Relaxed structures: Zr2IrP

Films of Zr2IrP with (001) faces were cut to different thicknesses. Each has the bulk's composition, and bare surfaces. Indices refer to the conventional cell of the ordered crystal (P21/m). The in-plane lattice was held at the bulk's, and all atoms relaxed.

The (001) surface of Zr2IrP (P21/m), 7.1 Å film, relaxed in r2SCAN:
8
Lattice="3.8194 0 0 0 5.3175 0 0 0 18.9837" pbc="T T F"
Zr 0.955 2.58 6.754
P 0.955 5.051 7.465
Ir 2.865 1.229 7.78
Zr 2.865 3.869 9.141
Zr 0.955 1.292 9.842
Ir 0.955 3.932 11.204
P 2.865 0.11 11.519
Zr 2.865 2.581 12.23

The (001) surface of Zr2IrP (P21/m), 7.1 Å film, relaxed in PBEsol:
8
Lattice="3.7882 0 0 0 5.2897 0 0 0 18.9837" pbc="T T F"
Zr 0.947 2.562 6.792
P 0.947 5.015 7.492
Ir 2.841 1.206 7.811
Zr 2.841 3.84 9.126
Zr 0.947 1.295 9.858
Ir 0.947 3.928 11.173
P 2.841 0.119 11.491
Zr 2.841 2.572 12.192

The (001) surface of Zr2IrP (P21/m), 14.1 Å film, relaxed in r2SCAN:
16
Lattice="3.8194 0 0 0 5.3175 0 0 0 26.0392" pbc="T T F"
Zr 0.955 2.711 6.649
P 0.955 5.216 7.397
Ir 2.865 1.433 7.785
Zr 2.865 3.925 9.038
Zr 0.955 1.295 9.968
Ir 0.955 3.836 10.943
P 2.865 0.035 11.524
Zr 2.865 2.535 12.491
Zr 0.955 5.206 13.548
P 0.955 2.39 14.516
Ir 2.865 3.906 15.096
Zr 2.865 1.129 16.071
Zr 0.955 3.816 17.001
Ir 0.955 0.992 18.254
P 2.865 2.526 18.642
Zr 2.865 5.031 19.391

The (001) surface of Zr2IrP (P21/m), 14.1 Å film, relaxed in PBEsol:
16
Lattice="3.7882 0 0 0 5.2897 0 0 0 26.0392" pbc="T T F"
Zr 0.947 2.69 6.752
P 0.947 5.172 7.492
Ir 2.841 1.382 7.858
Zr 2.841 3.878 9.082
Zr 0.947 1.275 10.02
Ir 0.947 3.824 10.978
P 2.841 0.022 11.544
Zr 2.841 2.504 12.506
Zr 0.947 5.197 13.533
P 0.947 2.39 14.495
Ir 2.841 3.878 15.061
Zr 2.841 1.136 16.019
Zr 0.947 3.824 16.957
Ir 0.947 1.03 18.182
P 2.841 2.529 18.547
Zr 2.841 5.011 19.287

The (001) surface of Zr2IrP (P21/m), 21.2 Å film, relaxed in r2SCAN:
24
Lattice="3.8194 0 0 0 5.3175 0 0 0 33.0946" pbc="T T F"
Zr 0.955 2.725 6.594
P 0.955 5.232 7.345
Ir 2.865 1.448 7.734
Zr 2.865 3.944 8.986
Zr 0.955 1.313 9.91
Ir 0.955 3.855 10.891
P 2.865 0.055 11.483
Zr 2.865 2.561 12.435
Zr 0.955 5.198 13.524
P 0.955 2.415 14.451
Ir 2.865 3.923 15.047
Zr 2.865 1.131 16.068
Zr 0.955 3.874 17.026
Ir 0.955 1.082 18.048
P 2.865 2.59 18.644
Zr 2.865 5.125 19.571
Zr 0.955 2.444 20.66
P 0.955 4.95 21.611
Ir 2.865 1.15 22.204
Zr 2.865 3.692 23.185
Zr 0.955 1.061 24.109
Ir 0.955 3.557 25.36
P 2.865 5.091 25.749
Zr 2.865 2.28 26.501

The (001) surface of Zr2IrP (P21/m), 21.2 Å film, relaxed in PBEsol:
24
Lattice="3.7882 0 0 0 5.2897 0 0 0 33.0946" pbc="T T F"
Zr 0.947 2.696 6.757
P 0.947 5.179 7.494
Ir 2.841 1.388 7.864
Zr 2.841 3.889 9.086
Zr 0.947 1.287 10.023
Ir 0.947 3.838 10.98
P 2.841 0.036 11.557
Zr 2.841 2.521 12.501
Zr 0.947 5.186 13.553
P 0.947 2.412 14.488
Ir 2.841 3.89 15.072
Zr 2.841 1.127 16.058
Zr 0.947 3.852 17.037
Ir 0.947 1.089 18.022
P 2.841 2.567 18.607
Zr 2.841 5.082 19.542
Zr 0.947 2.458 20.594
P 0.947 4.943 21.537
Ir 2.841 1.141 22.115
Zr 2.841 3.692 23.072
Zr 0.947 1.09 24.009
Ir 0.947 3.591 25.23
P 2.841 5.089 25.601
Zr 2.841 2.283 26.337
